Relaxed surfaces of OsTe2 (Pnnm)

Miller indices refer to the conventional cell with roughly a = 5.3 Å, b = 6.5 Å, c = 4.1 Å. A slab's termination, or an adsorbate's site, needn't be the most stable one. Unless it was free, the lattice is the bulk crystal's, which may come from another functional.

A (101) slab (10 Os and 20 Te atoms), relaxed in r2SCAN:
30
Lattice="6.4359 0 0 0 6.6999 0 0 0 28.7525" pbc="T T F"
Te 5.554 0.205 7.251
Te 4.099 3.555 7.251
Os 6.368 2.536 8.079
Os 3.286 5.886 8.079
Te 2.349 1.624 8.578
Te 0.868 4.974 8.578
Te 5.564 2.577 10.457
Te 4.09 5.927 10.457
Os 3.227 1.599 11.147
Os 6.427 4.949 11.147
Te 0.863 0.668 11.859
Te 2.355 4.017 11.859
Te 4.074 1.668 13.657
Te 5.58 5.018 13.657
Os 0 0.724 14.376
Os 3.218 4.074 14.376
Te 0.856 3.13 15.096
Te 2.362 6.48 15.096
Te 5.573 0.781 16.893
Te 4.081 4.13 16.893
Os 0.009 3.199 17.606
Os 3.209 6.549 17.606
Te 2.346 2.221 18.295
Te 0.872 5.571 18.295
Te 5.567 3.174 20.175
Te 4.086 6.524 20.175
Os 3.15 2.262 20.673
Os 0.068 5.612 20.673
Te 0.881 1.243 21.501
Te 2.336 4.593 21.501

A (110) slab (8 Os and 16 Te atoms), relaxed in r2SCAN:
24
Lattice="4.0718 0 0 0 8.3504 0 0 0 30.0498" pbc="T T F"
Te 0 6.751 7.276
Te 2.036 1.794 8.292
Os 2.036 7.533 8.822
Os 0 3.346 8.991
Te 2.036 4.95 9.475
Te 0 7.817 10.529
Te 0 2.303 11.304
Te 2.036 5.177 12.384
Os 2.036 2.601 12.979
Os 0 6.779 12.968
Te 2.036 0.029 13.56
Te 0 2.882 14.668
Te 0 5.718 15.381
Te 2.036 0.221 16.49
Os 0 1.821 17.082
Os 2.036 5.999 17.071
Te 2.036 3.423 17.666
Te 0 6.296 18.746
Te 0 0.783 19.52
Te 2.036 3.65 20.575
Os 0 5.254 21.059
Os 2.036 1.067 21.228
Te 2.036 6.806 21.758
Te 0 1.848 22.774

A (010) slab (4 Os and 8 Te atoms), relaxed in r2SCAN:
12
Lattice="4.0718 0 0 0 5.3206 0 0 0 25.7461" pbc="T T F"
Te 0 1.24 7.132
Os 2.036 2.592 8.167
Te 0 4.124 8.873
Te 2.036 1.474 10.412
Os 0 0.018 11.251
Te 2.036 3.854 12.123
Te 0 1.194 13.623
Os 2.036 2.678 14.495
Te 0 4.135 15.335
Te 2.036 1.464 16.873
Os 0 5.252 17.58
Te 2.036 3.9 18.614

A (120) slab (10 Os and 20 Te atoms), relaxed in r2SCAN with the first 13 atoms held:
30
Lattice="4.0718 0 0 0 12.436 0 0 0 28.3879" pbc="T T F"
Os 2.036 5.164 11.44
Te 0 8.895 12.697
Os 0 1.222 12.817
Te 2.036 2.929 12.849
Te 2.036 11.951 12.785
Te 0 5.984 12.937
Os 2.036 9.716 14.194
Te 0 1.012 15.451
Te 2.036 4.068 15.539
Os 0 5.775 15.571
Te 2.036 7.481 15.603
Te 0 10.537 15.691
Os 2.036 1.833 16.947
Te 0 0.395 7.088
Os 2.036 0.505 8.711
Te 0 4.367 9.873
Te 2.036 7.402 9.962
Te 2.036 10.782 10.026
Te 0 1.466 10.213
Os 0 9.101 10.199
Te 2.036 8.652 18.15
Te 0 5.652 18.222
Os 0 10.245 18.259
Te 0 2.686 18.414
Te 2.036 11.985 18.485
Os 2.036 6.562 19.689
Te 0 8.083 20.744
Os 0 2.604 20.931
Te 2.036 4.316 21.019
Te 2.036 0.927 21.192
